Relaxed structures from a DFT study of these cases:
- Al on Ga's site with added H near the interface of amorphous HfO2 on amorphous InGa3Zn2O8
- Al on Ga's site near the interface of amorphous HfO2 on amorphous InGa3Zn2O8

They can include metastable forms and reference structures, such as a clean host or a free molecule. Learned potentials proposed many of the starting structures, and made any amorphous part.

A periodic cell (AlGa29Hf40In10O160Zn20, charge +2), relaxed in r2SCAN:
260
Lattice="11 0 0 0 11 0 0 0 25.96" pbc="T T T"
O 6.299 8.363 0.016
Ga 0.86 4.827 0.199
O 0.615 1.32 0.391
Ga 1.805 9.343 0.558
O 4.523 5.719 0.733
O 4.292 10.974 0.664
O 0.467 8.091 0.866
O 3.444 8.438 0.905
Zn 4.754 1.882 0.978
O 10.269 5.829 0.968
In 9.73 2.414 1.1
O 7.666 9.942 1.327
Zn 7.255 0.828 1.719
O 1.836 5.5 1.676
O 7.183 5.848 1.701
Zn 7.08 7.943 1.775
In 9.805 9.778 1.82
O 1.067 10.365 1.952
Ga 1.407 1.287 2.135
O 6.219 2.599 2.146
Zn 5.708 4.559 2.074
Ga 4.502 9.758 2.091
O 3.161 2.022 2.186
Ga 0.524 6.761 2.279
O 8.978 7.779 2.342
O 0.588 3.027 2.395
O 9.321 0.818 2.463
Ga 8.899 5.588 2.53
In 3.482 6.752 2.457
O 8.877 3.7 2.554
Zn 2.636 3.836 2.707
O 5.242 8.067 2.856
O 5.789 0.052 2.991
O 1.731 7.844 3.156
O 4.252 4.889 3.383
O 3.369 10.152 3.495
Zn 7.551 2.836 3.646
O 10.591 5.793 3.567
Zn 4.062 1.004 3.705
Ga 1.524 9.65 3.736
Ga 0.178 4.065 3.904
O 10.309 9.608 3.978
O 1.175 0.742 4.072
O 8.171 6.027 4.286
In 10.085 0.77 4.499
In 9.05 7.931 4.509
Ga 6.746 10.632 4.491
O 1.913 4.271 4.573
Ga 5.443 7.86 4.718
O 7.095 8.867 4.714
O 8.018 0.968 4.933
O 3.486 6.9 4.88
O 10.242 2.949 5.028
O 6.617 3.52 5.137
Ga 3.484 5.051 5.177
O 3.687 1.948 5.279
Ga 7.218 5.17 5.555
O 1.636 9.322 5.601
O 5.887 6.405 5.719
O 5.878 0.232 6.003
In 1.903 1.208 6.024
Ga 2.768 8.021 6.136
Zn 5.052 2.887 6.184
O 4.585 8.679 6.367
O 9.741 7.882 6.474
O 10.804 0.303 6.552
Zn 0.023 9.297 6.681
Ga 7.462 1.122 6.766
Ga 10.446 3.378 6.798
O 4.074 4.512 6.861
Ga 4.746 10.368 7.132
O 1.052 2.62 7.32
O 10.548 5.128 7.279
O 7.942 5.178 7.276
O 3.041 0.012 7.417
Zn 5.664 7.204 7.418
O 6.293 2.315 7.603
O 9.072 2.301 7.558
Ga 9.142 6.584 7.634
O 2.043 7.414 7.713
O 8.297 10.75 7.782
Ga 9.923 0.609 8.2
O 7.409 7.626 8.237
Zn 0.948 5.846 8.267
In 7.706 3.609 8.678
O 0.403 9.799 8.659
O 5.765 10.41 8.665
Ga 4.212 4.658 8.798
Ga 7.469 9.4 8.846
O 4.569 6.641 8.905
Ga 2.199 10.324 8.913
Zn 1.772 2.633 9.022
Zn 5.465 1.556 9.2
O 3.791 2.838 9.168
O 10.186 6.817 9.261
Ga 2.868 7.375 9.444
O 6.021 4.604 9.619
O 2.385 5.445 9.587
O 3.471 9.168 9.588
O 1.958 0.767 9.988
O 9.913 1.007 10.025
Ga 10.733 8.647 9.995
O 7.178 2.033 10.083
O 8.972 9.311 10.099
In 6.374 6.628 10.193
O 8.867 4.216 10.425
O 6.462 8.812 10.486
O 1.355 7.824 10.591
Ga 4.913 9.891 10.61
Al 9.565 5.841 10.673
O 4.859 0.725 10.803
O 1.136 3.153 10.751
Ga 8.321 0.913 11.009
Zn 0.479 0.42 11.133
In 3.296 2.01 11.234
O 8.23 6.833 11.172
Ga 1.829 4.823 11.406
Zn 7.222 3.488 11.534
O 3.539 4.049 11.678
O 10.942 5.355 11.657
Ga 8.01 8.774 11.666
O 0.076 9.588 11.847
O 5.094 6.721 11.865
In 10.273 3.146 12.008
O 7.747 10.649 12.209
O 4.604 9.459 12.383
O 8.336 2.107 12.477
Ga 4.73 5.089 12.519
Ga 1.135 8.045 12.485
O 10.963 1.282 12.799
O 2.1 6.321 12.809
O 2.809 0.929 12.936
O 6.237 4.151 12.956
Zn 5.705 8.081 13.168
O 1.262 3.711 13.315
O 10.594 7.425 13.423
O 7.607 8.217 13.364
Zn 10.362 10.399 13.461
Zn 3.461 10.222 13.631
O 9.693 4.197 13.794
Hf 0.237 5.52 13.855
O 2.135 8.634 14.023
Hf 7.407 0.798 14.083
Hf 1.53 1.927 14.101
O 4.298 5.255 14.365
Zn 8.941 7.452 14.559
O 5.716 2.027 14.682
Hf 3.171 6.925 14.703
O 8.917 10.664 14.733
O 4.922 7.962 14.932
Hf 5.743 4.021 15.027
O 0.541 10.814 15.039
O 8.449 2.127 15.322
O 6.121 10.616 15.257
O 1.647 5.676 15.352
O 3 2.429 15.49
O 3.311 10.566 15.528
O 7.329 5.064 15.58
O 10.06 5.952 15.602
O 0.359 2.215 15.744
Hf 9.131 4.076 15.799
Hf 9.927 0.846 16.104
Hf 4.588 1.006 16.099
O 7.943 7.891 16.149
Hf 1.558 9.468 16.152
Hf 6.158 8.871 16.421
O 2.694 7.683 16.585
O 10.985 8.113 16.691
O 5.399 3.927 17.008
Hf 1.81 2.994 17.144
O 10.946 4.13 17.052
Hf 0.676 6.209 17.072
O 5.455 7.178 17.518
O 10.125 10.384 17.498
O 5.928 1.195 17.606
O 8.427 4.271 17.707
Hf 9.133 8.499 17.743
Hf 6.841 5.627 17.785
O 9.498 1.834 17.876
O 3.479 1.88 17.886
O 4.944 9.698 17.936
O 7.488 9.705 17.892
O 2.151 10.095 17.888
O 2.174 4.829 18.006
Hf 3.67 8.082 18.426
O 1.021 1.783 18.551
O 8.224 6.849 18.672
Hf 5.261 2.841 18.791
Hf 10.039 3.647 18.892
O 10.741 5.766 18.901
O 1.647 7.508 18.98
Hf 10.061 0.424 19.25
Hf 6.395 10.936 19.219
Hf 2.654 0.505 19.317
O 6.047 4.777 19.398
O 10.129 8.434 19.544
O 3.832 6.458 19.669
O 6.901 2.087 19.793
Hf 1.768 5.612 19.914
O 4.609 0.924 19.991
O 3.239 9.409 20.093
O 8.353 10.798 20.117
O 8.827 4.526 20.249
O 0.761 10.782 20.172
O 0.708 3.902 20.325
O 4.172 3.437 20.422
Hf 9.457 6.496 20.437
O 9.83 2.088 20.465
Hf 0.963 8.768 20.515
O 6.131 9.742 20.937
O 2.337 1.611 21.13
Hf 4.745 5.311 21.165
Hf 7.623 3.23 21.283
O 0.405 6.783 21.27
O 8.049 7.679 21.314
Hf 0.532 2.296 21.541
O 2.665 5.59 21.738
Hf 8.096 9.623 21.802
Hf 4.359 9.035 21.859
O 10.261 9.461 21.939
Hf 4.19 1.996 21.985
O 6.638 4.881 21.967
O 5.293 7.168 22.013
O 2.273 8.428 22.16
O 6.211 2.134 22.502
O 9.135 5.694 22.457
O 4.202 10.951 22.516
O 4.232 3.964 22.892
Hf 7.231 6.655 22.931
O 8.691 2.798 22.952
O 0.461 3.473 23.14
Hf 1.616 6.753 23.077
O 0.413 0.925 23.235
O 7.2 8.686 23.497
O 8.652 10.759 23.49
Hf 10.652 10.14 23.744
Hf 9.638 4.374 23.887
O 3.155 1.707 24.02
O 0.321 8.191 23.984
O 4.283 8.912 24.017
Hf 7.086 2.177 24.395
O 3.097 6.346 24.409
O 0.307 5.779 24.529
O 5.79 5.947 24.459
Hf 3.91 10.853 24.553
O 6.056 0.295 24.672
Hf 1.256 2.164 24.669
O 8.481 6.528 24.722
Hf 4.126 4.461 24.783
O 1.913 10.283 24.959
O 8.017 3.893 25.081
Hf 7.484 9.944 25.129
Hf 4.624 7.437 25.344
O 5.411 2.986 25.399
Hf 10.177 7.338 25.402
O 10.658 3.483 25.538
O 2.321 3.805 25.481
O 9.572 9.399 25.509
Zn 7.184 5.457 25.801
O 8.169 1.239 25.914

A periodic cell (AlGa29Hf40In10O160Zn20, charge -1, net moment 1 μB), relaxed in r2SCAN:
260
Lattice="11 0 0 0 11 0 0 0 25.96" pbc="T T T"
Ga 0.861 4.835 0.195
O 0.637 1.329 0.371
Ga 1.815 9.347 0.548
O 4.276 10.981 0.649
O 4.516 5.728 0.714
O 0.549 8.029 0.795
O 10.269 5.822 0.945
O 3.455 8.448 0.899
Zn 4.769 1.88 0.988
In 9.733 2.432 1.093
O 7.687 9.958 1.312
Zn 7.285 0.85 1.717
O 1.834 5.499 1.673
O 7.177 5.86 1.704
Zn 7.078 7.966 1.793
In 9.78 9.809 1.832
O 1.034 10.354 1.926
Ga 1.402 1.286 2.13
O 6.224 2.61 2.126
Zn 5.723 4.563 2.097
Ga 4.5 9.768 2.089
O 3.157 2.021 2.171
Ga 0.508 6.768 2.263
O 9.039 7.78 2.324
O 0.587 3.032 2.374
O 9.336 0.854 2.466
O 8.883 3.716 2.544
Ga 8.893 5.601 2.528
In 3.469 6.76 2.463
Zn 2.64 3.834 2.702
O 5.232 8.071 2.853
O 5.764 0.049 2.979
O 1.709 7.852 3.147
O 4.246 4.9 3.371
O 3.336 10.158 3.468
Zn 7.56 2.834 3.632
O 10.591 5.792 3.554
Zn 4.05 1.001 3.706
Ga 1.498 9.656 3.734
Ga 0.173 4.066 3.887
O 10.317 9.634 3.983
O 1.177 0.753 4.055
O 8.171 6.051 4.278
In 10.088 0.793 4.511
In 9.069 7.944 4.5
Ga 6.745 10.645 4.467
O 1.907 4.269 4.557
Ga 5.449 7.876 4.715
O 7.106 8.878 4.68
O 8.013 0.986 4.923
O 3.468 6.895 4.875
O 10.236 2.968 5.027
O 6.591 3.561 5.079
Ga 3.475 5.045 5.171
O 3.689 1.972 5.262
Ga 7.217 5.184 5.543
O 1.628 9.318 5.598
O 5.892 6.426 5.72
O 5.877 0.226 5.986
In 1.912 1.238 6.024
Ga 2.76 8.018 6.136
Zn 5.067 2.899 6.171
O 4.579 8.682 6.351
O 9.74 7.904 6.475
O 10.823 0.331 6.558
Zn 0.021 9.323 6.691
Ga 7.46 1.108 6.764
Ga 10.454 3.403 6.799
O 4.079 4.524 6.855
Ga 4.747 10.369 7.127
O 1.073 2.672 7.309
O 7.939 5.188 7.266
O 10.548 5.16 7.265
O 3.043 0.021 7.413
Zn 5.665 7.221 7.421
O 6.316 2.325 7.571
O 9.101 2.319 7.572
Ga 9.137 6.6 7.631
O 2.042 7.425 7.723
O 8.319 10.757 7.787
Ga 9.935 0.635 8.217
O 7.412 7.635 8.246
Zn 0.942 5.861 8.28
O 5.784 10.393 8.636
In 7.706 3.61 8.668
O 0.399 9.819 8.67
Ga 4.216 4.661 8.791
O 4.565 6.643 8.903
Ga 7.461 9.413 8.857
Ga 2.203 10.341 8.915
Zn 1.763 2.661 9.03
Zn 5.477 1.525 9.173
O 3.772 2.862 9.164
O 10.188 6.832 9.264
Ga 2.867 7.388 9.456
O 6.024 4.603 9.631
O 2.372 5.467 9.611
O 3.474 9.179 9.586
O 1.958 0.786 9.994
Ga 10.726 8.667 10.006
O 9.912 1.021 10.056
O 7.194 2.045 10.07
O 8.964 9.325 10.128
In 6.371 6.634 10.198
O 8.874 4.228 10.434
O 6.45 8.821 10.502
O 1.35 7.852 10.605
O 1.078 3.177 10.748
Al 9.561 5.858 10.672
Ga 4.89 9.887 10.669
O 4.879 0.713 10.804
Ga 8.301 0.92 11.014
Zn 0.487 0.458 11.156
In 3.344 1.999 11.204
O 8.227 6.84 11.175
Ga 1.812 4.822 11.41
Zn 7.191 3.484 11.507
O 3.514 4.032 11.699
O 10.935 5.395 11.672
Ga 7.986 8.774 11.688
O 5.097 6.694 11.865
O 0.094 9.623 11.867
In 10.237 3.156 11.989
O 7.726 10.665 12.226
O 4.524 9.387 12.392
O 8.316 2.114 12.495
Ga 4.723 5.074 12.507
Ga 1.143 8.072 12.494
O 10.967 1.315 12.838
O 2.102 6.349 12.819
O 2.81 0.965 12.934
O 6.224 4.127 12.962
Zn 5.692 8.071 13.19
O 1.276 3.764 13.315
O 10.601 7.46 13.441
O 7.596 8.228 13.38
Zn 10.357 10.41 13.468
Zn 3.462 10.244 13.631
O 9.701 4.209 13.795
Hf 0.229 5.553 13.851
Hf 7.414 0.811 14.074
Hf 1.554 1.989 14.077
O 2.122 8.641 14.063
O 4.289 5.251 14.363
Zn 8.922 7.475 14.545
O 5.725 2.028 14.69
Hf 3.172 6.931 14.7
O 8.909 10.677 14.744
Hf 5.728 4.023 15.022
O 4.913 7.951 14.97
O 0.506 10.775 15.062
O 8.47 2.141 15.327
O 6.117 10.621 15.269
O 1.644 5.685 15.351
O 3.032 2.468 15.488
O 3.3 10.593 15.532
O 7.316 5.071 15.576
O 10.057 5.965 15.609
O 0.41 2.185 15.752
Hf 9.123 4.098 15.789
Hf 9.938 0.849 16.103
Hf 4.599 1.005 16.102
Hf 1.569 9.464 16.142
O 7.938 7.89 16.162
Hf 6.155 8.869 16.424
O 2.694 7.669 16.6
O 10.987 8.119 16.706
O 5.402 3.93 17.012
O 10.948 4.121 17.038
Hf 1.823 2.994 17.142
Hf 0.677 6.215 17.067
O 5.465 7.181 17.544
O 10.097 10.389 17.506
O 5.939 1.2 17.609
O 8.43 4.273 17.702
Hf 9.127 8.498 17.743
Hf 6.84 5.63 17.787
O 9.51 1.836 17.881
O 3.487 1.878 17.884
O 4.935 9.703 17.935
O 7.481 9.699 17.907
O 2.144 10.101 17.889
O 2.175 4.832 18.002
Hf 3.675 8.078 18.431
O 1.034 1.786 18.555
O 8.227 6.845 18.674
Hf 5.272 2.842 18.792
Hf 10.045 3.649 18.884
O 10.742 5.767 18.892
O 1.645 7.517 18.982
Hf 6.397 10.935 19.22
Hf 10.06 0.423 19.255
Hf 2.661 0.503 19.313
O 6.055 4.775 19.399
O 10.126 8.437 19.544
O 3.826 6.457 19.673
O 6.911 2.094 19.787
Hf 1.772 5.624 19.913
O 4.617 0.928 19.986
O 3.241 9.418 20.092
O 8.352 10.808 20.123
O 8.837 4.523 20.243
O 0.766 10.787 20.172
O 0.715 3.905 20.311
O 4.179 3.438 20.422
Hf 9.455 6.496 20.434
O 9.839 2.09 20.463
Hf 0.961 8.77 20.513
O 6.133 9.744 20.938
O 2.348 1.614 21.127
Hf 4.736 5.316 21.171
Hf 7.62 3.241 21.281
O 0.402 6.786 21.26
O 8.048 7.682 21.305
Hf 0.543 2.302 21.53
O 2.649 5.578 21.738
Hf 8.1 9.622 21.809
Hf 4.359 9.038 21.861
O 10.265 9.471 21.927
Hf 4.201 2.006 21.993
O 6.637 4.89 21.962
O 5.292 7.173 22.006
O 2.275 8.428 22.149
O 9.136 5.703 22.447
O 6.222 2.127 22.488
O 4.208 10.957 22.51
O 8.695 2.812 22.942
O 4.24 3.968 22.894
Hf 7.238 6.662 22.935
O 0.462 3.482 23.122
Hf 1.623 6.746 23.074
O 0.419 0.931 23.223
O 7.215 8.688 23.491
O 8.666 10.756 23.485
Hf 10.66 10.143 23.741
Hf 9.635 4.391 23.884
O 0.308 8.187 23.949
O 3.158 1.708 24.008
O 4.28 8.916 24.007
Hf 7.098 2.184 24.398
O 5.798 5.952 24.45
O 3.106 6.356 24.389
O 0.309 5.78 24.511
Hf 3.913 10.854 24.55
O 6.061 0.294 24.668
Hf 1.26 2.177 24.658
O 8.489 6.523 24.713
Hf 4.14 4.473 24.785
O 1.911 10.275 24.936
O 8.012 3.913 25.064
Hf 7.493 9.953 25.151
O 5.413 2.983 25.383
Hf 10.186 7.348 25.395
Hf 4.637 7.446 25.354
O 10.663 3.487 25.52
O 2.324 3.819 25.46
O 9.597 9.4 25.5
Zn 7.189 5.474 25.811
O 8.203 1.26 25.869
O 6.297 8.37 25.955

A periodic cell (AlGa29Hf40In10O160Zn20), relaxed in r2SCAN:
260
Lattice="11 0 0 0 11 0 0 0 25.96" pbc="T T T"
O 6.284 8.383 -0.001
Ga 0.849 4.846 0.187
O 0.613 1.327 0.377
Ga 1.799 9.35 0.554
O 4.499 5.737 0.724
O 4.281 10.982 0.663
O 0.531 8.037 0.807
O 10.25 5.829 0.948
O 3.441 8.454 0.912
Zn 4.751 1.884 0.986
In 9.716 2.434 1.089
O 7.668 9.967 1.32
Zn 7.26 0.851 1.72
O 1.812 5.505 1.673
O 7.162 5.859 1.694
Zn 7.064 7.966 1.784
In 9.76 9.817 1.828
O 1.012 10.357 1.936
Ga 1.378 1.287 2.132
O 6.206 2.606 2.135
Zn 5.704 4.563 2.075
Ga 4.49 9.77 2.1
O 3.136 2.017 2.176
Ga 0.486 6.768 2.268
O 9.02 7.79 2.323
O 0.562 3.027 2.38
O 9.321 0.858 2.474
O 8.867 3.713 2.55
Ga 8.874 5.599 2.515
In 3.452 6.765 2.453
Zn 2.602 3.836 2.672
O 5.222 8.072 2.86
O 5.746 0.053 3.007
O 1.687 7.847 3.157
O 4.222 4.889 3.349
O 3.316 10.163 3.47
Zn 7.537 2.844 3.631
O 10.563 5.791 3.558
Zn 4.026 1.007 3.711
Ga 1.48 9.656 3.729
Ga 0.138 4.061 3.89
O 10.288 9.634 3.988
O 1.154 0.754 4.069
O 8.129 6.058 4.253
In 10.064 0.787 4.513
O 1.879 4.259 4.54
In 9.044 7.94 4.488
Ga 6.716 10.641 4.494
Ga 5.442 7.862 4.716
O 7.088 8.877 4.697
O 3.474 6.89 4.849
O 7.996 0.961 4.94
O 10.208 2.953 5.028
O 6.562 3.553 5.081
Ga 3.447 5.035 5.126
O 3.675 1.963 5.282
Ga 7.202 5.176 5.531
O 1.61 9.314 5.586
O 5.897 6.432 5.746
O 5.863 0.223 6.022
In 1.889 1.244 6.025
Ga 2.756 8.02 6.097
Zn 5.056 2.892 6.196
O 4.557 8.687 6.323
O 9.706 7.901 6.465
O 10.812 0.295 6.563
Zn 0.014 9.289 6.681
Ga 7.454 1.101 6.784
Ga 10.385 3.392 6.806
O 4.029 4.531 6.802
Ga 4.726 10.36 7.147
O 8.037 5.116 7.187
O 10.599 5.174 7.155
O 1.008 2.652 7.309
O 3.015 0.007 7.401
Zn 5.64 7.23 7.436
O 9.049 2.24 7.521
O 6.32 2.314 7.596
Ga 9.16 6.556 7.595
O 2.012 7.423 7.674
O 8.283 10.703 7.797
Ga 9.9 0.584 8.199
Zn 1.002 5.792 8.168
O 7.42 7.541 8.263
O 5.756 10.188 8.641
In 7.743 3.638 8.691
Ga 4.186 4.714 8.713
O 0.35 9.767 8.672
Ga 7.463 9.325 8.828
O 4.514 6.723 8.903
Ga 2.147 10.352 8.896
Zn 1.715 2.689 9.012
O 3.713 2.927 9.117
Zn 5.417 1.799 9.234
O 5.982 4.691 9.33
O 10.127 6.791 9.267
Ga 2.823 7.412 9.415
O 2.361 5.468 9.551
O 3.384 9.197 9.605
O 1.855 0.798 9.941
O 9.811 0.913 10.036
O 9.481 3.909 9.956
Ga 10.71 8.586 10.011
O 8.939 9.168 10.15
O 7.07 2.349 10.227
In 6.366 6.595 10.189
Al 9.668 5.564 10.505
O 6.484 8.761 10.516
O 4.762 0.721 10.632
O 1.324 7.788 10.593
Ga 4.897 9.895 10.553
O 1.258 3.149 10.813
Ga 8.238 1.202 10.995
Zn 0.413 0.395 11.107
O 8.046 5.769 11.137
In 3.262 2.02 11.186
Ga 1.895 4.877 11.383
Zn 7.519 3.923 11.747
O 3.572 4.054 11.675
O 10.985 5.335 11.666
Ga 7.917 9.137 11.703
O 0.069 9.58 11.843
O 5.121 6.648 11.874
In 10.423 3.129 12.019
O 7.6 10.905 12.172
O 4.649 9.442 12.327
O 8.452 2.291 12.488
Ga 1.16 8.055 12.477
Ga 4.764 5.039 12.557
O 0.066 1.262 12.824
O 2.123 6.327 12.793
O 2.91 0.976 12.944
O 6.21 4.064 13.093
Zn 5.739 8.05 13.126
O 7.696 8.114 13.14
O 1.292 3.707 13.397
O 10.646 7.44 13.434
Zn 10.412 10.405 13.466
Zn 3.546 10.229 13.584
O 9.72 4.227 13.809
Hf 0.259 5.535 13.858
O 2.173 8.651 13.994
Hf 7.406 0.916 14.11
Hf 1.639 1.929 14.127
O 4.256 5.258 14.387
Zn 8.986 7.551 14.484
Hf 3.203 6.965 14.687
O 8.911 10.734 14.664
O 5.736 2.041 14.796
O 4.977 7.96 14.912
Hf 5.654 4.03 15.114
O 0.5 10.734 15.058
O 8.5 2.179 15.343
O 1.662 5.74 15.348
O 6.165 10.639 15.259
O 3.106 2.495 15.517
O 3.3 10.603 15.482
O 7.259 5.093 15.634
O 10.061 5.993 15.613
O 0.505 2.096 15.813
Hf 9.089 4.166 15.788
Hf 9.95 0.852 16.098
O 7.998 8.01 16.056
Hf 1.601 9.468 16.147
Hf 4.606 0.969 16.154
Hf 6.173 8.879 16.407
O 2.766 7.717 16.581
O 0.024 8.127 16.714
O 10.946 4.11 17.004
O 5.379 3.973 17.111
Hf 0.67 6.208 17.064
Hf 1.847 2.991 17.168
O 5.504 7.196 17.544
O 10.061 10.395 17.497
O 5.965 1.21 17.637
O 8.43 4.267 17.719
Hf 9.136 8.497 17.726
Hf 6.824 5.599 17.844
O 9.533 1.835 17.879
O 3.496 1.858 17.902
O 4.911 9.741 17.869
O 7.462 9.659 17.935
O 2.12 10.158 17.875
O 2.171 4.841 17.998
Hf 3.705 8.076 18.432
O 1.046 1.83 18.611
O 8.241 6.846 18.642
Hf 5.272 2.827 18.843
Hf 10.061 3.647 18.88
O 10.75 5.764 18.887
O 1.672 7.522 18.971
Hf 6.411 10.937 19.232
Hf 10.064 0.425 19.257
Hf 2.663 0.511 19.337
O 6.096 4.742 19.484
O 10.138 8.438 19.532
O 3.852 6.443 19.664
O 6.92 2.082 19.816
Hf 1.784 5.631 19.913
O 4.623 0.934 20.006
O 3.259 9.422 20.076
O 8.358 10.806 20.121
O 8.856 4.529 20.249
O 0.768 10.784 20.174
O 0.72 3.926 20.331
O 4.156 3.444 20.442
Hf 9.462 6.503 20.43
O 9.847 2.092 20.46
Hf 0.965 8.771 20.501
O 6.13 9.745 20.938
O 2.347 1.607 21.152
Hf 4.735 5.321 21.201
Hf 7.614 3.269 21.282
O 0.407 6.796 21.252
O 8.046 7.685 21.299
Hf 0.545 2.314 21.53
O 2.654 5.603 21.743
Hf 8.1 9.627 21.81
Hf 4.358 9.047 21.866
O 10.256 9.476 21.927
Hf 4.195 2.012 22.016
O 6.633 4.9 22.01
O 5.288 7.184 22.013
O 2.274 8.443 22.144
O 6.213 2.146 22.502
O 9.142 5.72 22.453
O 4.209 10.962 22.523
O 8.691 2.822 22.939
O 4.227 3.977 22.91
Hf 7.239 6.677 22.939
O 0.462 3.486 23.132
Hf 1.619 6.764 23.075
O 0.415 0.938 23.228
O 7.205 8.703 23.491
O 8.66 10.765 23.491
Hf 10.649 10.155 23.738
Hf 9.637 4.393 23.878
O 3.156 1.714 24.026
O 0.304 8.202 23.955
O 4.27 8.921 24.013
Hf 7.091 2.199 24.401
O 3.09 6.363 24.401
O 0.303 5.792 24.515
O 5.784 5.965 24.46
Hf 3.91 10.858 24.561
O 6.055 0.308 24.679
Hf 1.252 2.178 24.666
O 8.476 6.547 24.719
Hf 4.127 4.482 24.798
O 1.911 10.287 24.954
O 8.016 3.921 25.068
Hf 7.483 9.963 25.152
O 5.408 3 25.402
Hf 10.177 7.359 25.395
Hf 4.627 7.455 25.354
O 10.657 3.494 25.525
O 2.316 3.82 25.479
O 9.589 9.413 25.512
Zn 7.183 5.48 25.8
O 8.192 1.27 25.881
